Relaxed point defects in Bi3SbTe6 (P21/m)

Each is one defect in a periodic cell, named by the atoms that it adds and removes. Nearby atoms may have rearranged, and its site needn't be the most stable one. Unless it was free, the lattice is the bulk crystal's, which may come from another functional.

One interstitial Cu atom (Bi48CuSb16Te96, charge +1), relaxed in r2SCAN+rVV10:
161
Lattice="0 17.3614 0 -8.6963 8.6807 -12.5833 -17.3411 8.6807 12.6204" pbc="T T T"
Te -9.605 20.633 -11.151
Te -9.598 11.902 -11.141
Te -9.784 16.269 -11.093
Te -9.567 24.948 -11.123
Cu -7.322 16.272 -10.467
Te -6.725 14.055 -9.377
Te -6.73 18.495 -9.386
Te -6.702 9.791 -9.314
Te -6.705 22.74 -9.315
Bi -9.501 9.753 -8.406
Bi -9.53 14.074 -8.413
Bi -9.533 18.472 -8.417
Bi -9.504 22.786 -8.407
Bi -6.029 7.582 -7.222
Bi -6.043 16.264 -7.117
Bi -6.017 11.847 -6.975
Bi -6.019 20.672 -6.977
Te -9.091 7.577 -6.39
Te -9.129 11.92 -6.388
Te -9.13 16.265 -6.426
Te -9.132 20.601 -6.386
Te -12.619 14.118 -6.204
Te -12.624 18.468 -6.204
Te -12.61 22.808 -6.192
Te -12.607 27.141 -6.19
Bi -15.701 14.125 -5.465
Bi -15.704 18.465 -5.463
Bi -15.695 22.81 -5.459
Bi -15.692 27.142 -5.462
Te -5.692 5.451 -4.886
Te -5.691 9.706 -4.883
Te -18.734 14.093 -4.866
Te -5.718 14.127 -4.889
Te -18.738 18.434 -4.865
Te -5.718 18.393 -4.885
Te -18.732 22.769 -4.86
Te -18.729 27.115 -4.863
Bi -12.244 11.943 -4.178
Bi -12.25 16.284 -4.193
Bi -12.246 20.625 -4.181
Bi -12.241 24.963 -4.168
Te -15.045 11.954 -3.282
Te -15.04 16.291 -3.286
Te -15.045 20.629 -3.28
Te -15.045 24.972 -3.275
Te -8.95 7.628 -2.682
Te -8.955 11.963 -2.688
Te -21.928 16.304 -2.701
Te -8.958 16.305 -2.7
Te -21.932 20.647 -2.696
Te -8.955 20.644 -2.695
Te -21.937 24.986 -2.67
Te -21.934 29.322 -2.697
Bi -6.945 5.442 -1.766
Bi -6.943 9.793 -1.761
Bi -19.907 14.13 -1.786
Bi -6.955 14.149 -1.788
Bi -19.905 18.468 -1.786
Bi -6.951 18.452 -1.784
Bi -19.913 22.815 -1.788
Bi -19.911 27.147 -1.787
Te -12.221 9.785 -1.454
Te -12.218 14.124 -1.46
Te -12.216 18.463 -1.459
Te -12.218 22.805 -1.454
Te -4.793 7.606 -0.875
Te -4.792 11.961 -0.863
Te -17.776 16.284 -0.875
Te -4.812 16.289 -0.881
Te -4.795 20.613 -0.87
Te -17.782 24.966 -0.854
Te -17.785 20.628 -0.846
Te -17.784 29.308 -0.849
Sb -10.565 7.618 -0.336
Sb -10.555 11.96 -0.335
Sb -23.503 16.296 -0.335
Sb -10.565 16.295 -0.338
Sb -23.5 20.639 -0.327
Sb -10.551 20.633 -0.338
Sb -23.564 24.975 -0.288
Sb -23.503 29.314 -0.329
Sb -2.641 5.307 0.3
Sb -2.656 9.865 0.288
Sb -15.559 14.095 0.378
Sb -2.57 14.121 0.358
Sb -15.559 18.431 0.378
Sb -2.566 18.409 0.359
Sb -15.561 22.772 0.379
Sb -15.562 27.116 0.378
Te -8.309 5.425 0.891
Te -8.309 9.773 0.897
Te -21.298 14.114 0.894
Te -8.322 14.117 0.879
Te -8.325 18.442 0.88
Te -21.298 18.451 0.894
Te -21.291 22.788 0.898
Te -21.293 27.136 0.9
Te -13.883 11.928 1.478
Te -13.875 16.266 1.476
Te -13.88 20.603 1.475
Te -13.883 24.947 1.476
Bi -6.17 7.584 1.819
Bi -6.192 11.948 1.836
Bi -19.154 16.267 1.815
Bi -6.18 16.267 1.815
Bi -19.169 20.604 1.828
Bi -6.19 20.586 1.831
Bi -19.163 24.949 1.825
Bi -19.169 29.29 1.826
Te -4.165 5.385 2.7
Te -4.166 9.774 2.693
Te -17.147 14.096 2.738
Te -4.156 14.109 2.718
Te -17.147 18.428 2.739
Te -4.155 18.416 2.716
Te -17.15 22.769 2.739
Te -17.149 27.113 2.74
Te -11.026 9.76 3.289
Te -11.024 14.102 3.293
Te -11.023 18.436 3.296
Te -11.024 22.782 3.287
Bi -13.826 9.762 4.182
Bi -13.822 14.107 4.19
Bi -13.82 18.439 4.188
Bi -13.823 22.783 4.18
Te -7.343 7.621 4.874
Te -7.342 11.962 4.882
Te -20.317 16.298 4.881
Te -7.339 16.299 4.88
Te -20.344 20.632 4.926
Te -7.341 20.639 4.879
Te -20.341 24.975 4.908
Te -20.345 29.315 4.92
Bi -10.383 7.587 5.478
Bi -10.384 11.926 5.479
Bi -10.376 16.266 5.486
Bi -10.382 20.61 5.478
Te -13.458 7.58 6.202
Te -13.457 11.919 6.205
Te -13.449 16.262 6.22
Te -13.454 20.604 6.203
Te -16.928 22.803 6.443
Te -16.929 27.139 6.442
Te -16.901 14.123 6.453
Te -16.902 18.463 6.454
Bi -19.955 14.124 7.129
Bi -19.955 18.451 7.135
Bi -19.992 22.804 7.143
Bi -19.992 27.132 7.144
Bi -16.564 11.924 8.473
Bi -16.556 16.28 8.496
Bi -16.563 20.637 8.473
Bi -16.566 24.96 8.476
Te -19.375 11.95 9.335
Te -19.369 16.284 9.348
Te -19.374 20.621 9.338
Te -19.371 24.964 9.35
Te -16.504 9.786 11.167
Te -16.523 14.129 11.186
Te -16.524 18.459 11.184
Te -16.504 22.804 11.167

One interstitial Cu atom (Bi48CuSb16Te96, charge +2, atomic moments summing to 0.6 μB), relaxed in r2SCAN+rVV10:
161
Lattice="0 17.3614 0 -8.6963 8.6807 -12.5833 -17.3411 8.6807 12.6204" pbc="T T T"
Te -9.56 11.935 -11.106
Te -9.557 16.261 -11.111
Te -9.56 20.602 -11.128
Te -9.559 24.951 -11.128
Te -6.699 9.763 -9.286
Te -6.713 14.096 -9.296
Te -6.701 18.428 -9.285
Te -6.681 22.78 -9.304
Bi -9.508 9.725 -8.425
Bi -9.558 14.082 -8.36
Bi -9.509 18.445 -8.424
Bi -9.491 22.767 -8.43
Bi -6.063 7.572 -7.114
Bi -6.111 11.897 -7.061
Bi -6.112 16.283 -7.057
Bi -6.063 20.612 -7.115
Te -9.143 7.562 -6.392
Te -9.162 11.895 -6.379
Te -9.164 16.267 -6.38
Te -9.141 20.606 -6.393
Te -12.617 14.135 -6.152
Te -12.617 18.468 -6.166
Te -12.628 22.813 -6.167
Te -12.612 27.163 -6.165
Bi -15.695 14.126 -5.437
Bi -15.689 18.469 -5.44
Bi -15.676 22.809 -5.417
Bi -15.688 27.149 -5.441
Te -5.699 5.409 -4.877
Te -5.718 9.738 -4.855
Te -18.732 14.08 -4.854
Te -5.715 18.44 -4.856
Te -18.732 27.117 -4.852
Te -5.712 14.087 -4.838
Te -18.732 18.41 -4.848
Te -18.745 22.761 -4.813
Bi -12.22 20.638 -4.154
Bi -12.215 24.987 -4.155
Bi -12.246 11.958 -4.128
Bi -12.245 16.305 -4.129
Te -15.047 11.953 -3.245
Te -15.045 16.29 -3.246
Te -15.013 20.626 -3.244
Te -15.009 24.981 -3.246
Te -8.902 7.622 -2.701
Te -8.909 11.963 -2.687
Te -21.929 16.298 -2.695
Te -8.911 16.297 -2.689
Te -8.901 20.637 -2.699
Te -21.918 20.666 -2.671
Te -21.921 24.959 -2.674
Te -21.928 29.319 -2.697
Bi -6.884 5.438 -1.79
Bi -6.9 9.782 -1.764
Bi -19.904 14.118 -1.784
Bi -6.895 14.121 -1.768
Bi -19.92 18.458 -1.79
Bi -6.899 18.455 -1.764
Bi -19.826 22.802 -1.836
Bi -19.918 27.143 -1.789
Te -12.169 9.781 -1.431
Te -12.174 14.121 -1.427
Te -12.17 18.46 -1.43
Te -12.166 22.8 -1.441
Te -4.764 7.602 -0.851
Te -17.748 20.612 -0.892
Te -4.762 20.621 -0.851
Te -17.746 24.974 -0.901
Te -17.778 29.306 -0.852
Te -4.763 11.941 -0.844
Te -17.781 16.28 -0.848
Te -4.761 16.281 -0.843
Sb -10.487 7.602 -0.339
Sb -10.493 11.951 -0.327
Sb -23.501 16.291 -0.328
Sb -10.492 16.288 -0.327
Sb -23.508 20.632 -0.313
Sb -10.487 20.635 -0.339
Sb -23.512 24.974 -0.317
Sb -23.506 29.307 -0.333
Sb -2.552 5.417 0.39
Sb -2.55 9.748 0.375
Sb -15.557 14.098 0.379
Sb -2.566 14.096 0.378
Sb -15.528 18.417 0.376
Sb -2.551 18.446 0.38
Sb -15.533 22.777 0.366
Sb -15.519 27.136 0.377
Te -8.272 5.425 0.886
Te -8.281 9.765 0.911
Te -21.294 14.102 0.898
Te -8.283 14.104 0.919
Te -21.299 18.45 0.9
Te -8.281 18.444 0.912
Te -21.297 27.119 0.902
Te -21.286 22.786 0.964
Te -13.865 11.936 1.49
Te -13.869 16.256 1.493
Te -13.867 20.6 1.475
Te -13.86 24.951 1.477
Bi -6.151 7.591 1.831
Bi -6.151 11.928 1.839
Bi -19.165 16.265 1.825
Bi -6.151 16.263 1.839
Bi -19.116 20.591 1.783
Bi -6.15 20.605 1.832
Bi -19.113 24.97 1.775
Bi -19.16 29.292 1.82
Te -4.132 5.408 2.75
Te -4.128 9.745 2.738
Te -17.148 14.085 2.74
Te -4.127 14.085 2.749
Te -17.131 18.415 2.731
Te -4.13 18.428 2.742
Te -17.134 22.771 2.718
Te -17.127 27.119 2.728
Te -11.019 9.767 3.321
Te -11.042 14.087 3.32
Te -11.023 18.415 3.318
Te -11.012 22.774 3.294
Cu -21.374 22.805 3.631
Bi -13.826 9.741 4.201
Bi -13.838 14.08 4.231
Bi -13.829 18.423 4.206
Bi -13.813 22.764 4.182
Te -20.409 20.686 4.812
Te -20.415 24.934 4.802
Te -7.33 7.622 4.905
Te -7.343 11.966 4.915
Te -20.366 16.327 4.903
Te -7.337 16.293 4.915
Te -7.33 20.64 4.905
Te -20.365 29.294 4.9
Bi -10.369 7.568 5.496
Bi -10.38 11.902 5.502
Bi -10.377 16.267 5.498
Bi -10.37 20.601 5.492
Te -13.455 7.562 6.213
Te -13.463 11.892 6.24
Te -13.456 16.26 6.237
Te -13.454 20.596 6.215
Te -16.92 14.134 6.419
Te -16.947 18.479 6.425
Te -16.941 22.816 6.416
Te -16.94 27.153 6.425
Bi -20.018 14.128 7.07
Bi -20.028 18.438 7.211
Bi -20.023 22.81 7.162
Bi -20.025 27.181 7.207
Bi -16.548 11.961 8.439
Bi -16.551 16.307 8.44
Bi -16.562 20.649 8.44
Bi -16.562 24.978 8.441
Te -19.379 11.943 9.301
Te -19.38 16.301 9.305
Te -19.379 20.657 9.326
Te -19.377 24.953 9.327
Te -16.491 9.784 11.17
Te -16.505 14.122 11.16
Te -16.5 18.455 11.161
Te -16.495 22.8 11.167

One interstitial Al atom (AlBi18Sb6Te36, charge +3), relaxed in r2SCAN+rVV10:
61
Lattice="13.0187 0 -0.0185 0 13.0211 0 -4.3224 0 12.6018" pbc="T T T"
Sb 10.55 1.156 0.3
Sb 10.52 5.544 0.31
Te 4.655 1.103 0.831
Te 4.659 5.32 0.833
Te 4.643 9.748 0.909
Te 12.148 3.316 1.452
Te 12.199 7.655 1.474
Te 12.251 11.989 1.465
Bi 6.824 7.537 1.64
Bi 6.867 11.916 1.642
Bi 7.016 3.231 1.739
Te 8.911 1.009 2.625
Te 8.886 5.454 2.645
Te 8.765 9.722 2.553
Te 1.987 1.158 3.304
Te 1.985 5.475 3.313
Te 1.916 9.816 3.266
Bi -0.887 9.858 4.193
Bi -0.807 1.224 4.271
Bi -0.806 5.482 4.304
Al 7.293 9.744 4.731
Te 5.756 7.6 4.787
Te 5.776 11.896 4.787
Te 5.697 3.241 4.861
Bi 2.595 11.965 5.443
Bi 2.674 3.302 5.503
Bi 2.596 7.665 5.461
Te -0.352 12.002 6.238
Te -0.371 3.328 6.301
Te -0.355 7.704 6.254
Te 9.152 1.041 6.359
Te 9.16 5.391 6.378
Te 9.258 9.719 6.504
Bi 6.049 1.149 7.076
Bi 6.07 5.357 7.079
Bi 5.886 9.753 7.593
Te 3.031 1.107 7.693
Te 3.048 5.489 7.697
Te 2.94 9.812 7.761
Bi 9.546 3.188 8.384
Bi 9.461 12.04 8.514
Bi 9.457 7.363 8.561
Te 6.666 3.232 9.232
Te 6.608 7.475 9.404
Te 6.624 12.002 9.417
Te -0.288 3.212 9.832
Te -0.31 11.935 9.923
Te -0.34 7.537 9.955
Bi 1.774 5.405 10.731
Bi 1.8 1.048 10.751
Bi 1.689 9.747 10.825
Te -3.535 1.028 11.123
Te -3.565 5.373 11.133
Te -3.337 9.7 11.112
Te 3.952 3.224 11.644
Te 3.855 7.568 11.593
Te 3.873 11.888 11.582
Sb -1.781 3.152 12.212
Sb 7.096 9.868 12.342
Sb -1.787 7.347 12.41
Sb -1.737 11.993 12.386

One interstitial Al atom (AlBi18Sb6Te36, charge +1), relaxed in r2SCAN+rVV10:
61
Lattice="13.0187 0 -0.0185 0 13.0211 0 -4.3224 0 12.6018" pbc="T T T"
Sb 10.411 1.381 0.238
Sb 10.473 5.5 0.3
Sb 10.349 9.62 0.273
Te 4.685 1.063 0.859
Te 4.617 5.44 0.904
Te 4.707 9.809 0.884
Te 12.163 3.322 1.48
Te 12.156 7.615 1.512
Bi 6.865 11.943 1.746
Bi 6.854 3.302 1.751
Bi 6.839 7.57 1.757
Te 11.721 11.979 1.781
Al 1.316 11.958 1.888
Te 8.831 1.18 2.617
Te 8.877 5.432 2.664
Te 8.814 9.691 2.667
Te 1.926 1.122 3.304
Te 1.926 9.776 3.309
Te 2.03 5.442 3.36
Bi -0.93 1.207 4.263
Bi -0.767 5.473 4.266
Bi -0.903 9.707 4.277
Te 5.706 3.257 4.799
Te 5.732 7.572 4.817
Te 5.689 11.91 4.805
Bi 2.718 3.335 5.631
Bi 2.75 7.515 5.636
Bi 2.677 11.935 5.639
Te -0.432 11.965 6.174
Te 9.214 1.042 6.291
Te -0.348 3.298 6.314
Te 9.216 5.384 6.333
Te -0.335 7.589 6.33
Te 9.22 9.724 6.328
Bi 6.154 1.056 7.008
Bi 6.205 5.403 7.022
Bi 6.159 9.764 7.044
Te 3.167 1.118 7.743
Te 3.133 5.438 7.762
Te 3.158 9.748 7.751
Bi 9.555 3.184 8.352
Bi 9.554 7.557 8.38
Bi 9.613 11.891 8.352
Te 6.725 3.213 9.223
Te 6.717 7.572 9.234
Te 6.767 11.925 9.225
Te 0.203 11.963 9.465
Te -0.248 3.228 9.976
Te -0.282 7.653 9.99
Bi 1.814 1.019 10.792
Bi 1.797 9.858 10.802
Bi 1.602 5.443 10.859
Te -3.542 5.381 11.092
Te -3.509 9.794 11.138
Te -3.483 0.994 11.181
Te 4.047 3.342 11.684
Te 4.049 7.584 11.699
Te 4.004 11.928 11.676
Sb -1.668 11.878 12.185
Sb -1.907 3.166 12.313
Sb -1.987 7.546 12.297

One interstitial Al atom (AlBi18Sb6Te36, charge +2, atomic moments summing to 0.6 μB), relaxed in r2SCAN+rVV10:
61
Lattice="13.0187 0 -0.0185 0 13.0211 0 -4.3224 0 12.6018" pbc="T T T"
Sb 10.399 1.379 0.24
Sb 10.516 5.501 0.327
Sb 10.342 9.613 0.253
Te 4.7 1.07 0.859
Te 4.614 5.445 0.92
Te 4.716 9.805 0.87
Te 12.166 3.324 1.488
Te 12.157 7.625 1.499
Bi 6.872 11.943 1.742
Te 11.743 11.982 1.734
Bi 6.856 3.302 1.76
Bi 6.844 7.567 1.765
Al 1.322 11.956 1.918
Te 8.838 1.175 2.624
Te 8.88 5.436 2.665
Te 8.824 9.699 2.653
Te 1.943 1.12 3.272
Te 1.939 9.77 3.282
Te 2.032 5.442 3.369
Bi -0.906 1.187 4.296
Bi -0.774 5.468 4.274
Bi -0.898 9.729 4.308
Te 5.714 3.253 4.807
Te 5.729 7.571 4.817
Te 5.689 11.914 4.805
Bi 2.735 3.349 5.637
Bi 2.749 7.505 5.634
Bi 2.705 11.937 5.624
Te -0.398 11.965 6.236
Te 9.197 1.048 6.273
Te -0.342 3.3 6.314
Te 9.214 5.389 6.326
Te -0.333 7.596 6.326
Te 9.2 9.721 6.299
Bi 6.148 1.054 7.021
Bi 6.211 5.405 7.02
Bi 6.15 9.765 7.041
Te 3.145 1.094 7.748
Te 3.141 9.771 7.749
Te 3.137 5.432 7.761
Bi 9.559 3.187 8.338
Bi 9.594 11.89 8.312
Bi 9.557 7.557 8.364
Te 6.734 3.214 9.224
Te 6.726 7.578 9.231
Te 6.77 11.918 9.22
Te 0.043 11.96 9.618
Te -0.255 3.241 9.976
Te -0.271 7.636 9.987
Bi 1.836 1.064 10.81
Bi 1.83 9.816 10.808
Bi 1.597 5.437 10.875
Te -3.546 5.383 11.089
Te -3.498 9.791 11.115
Te -3.487 0.998 11.155
Te 4.023 3.318 11.673
Te 4.03 7.59 11.684
Te 3.999 11.937 11.661
Sb -1.691 11.871 12.137
Sb -1.921 3.174 12.307
Sb -1.975 7.535 12.293
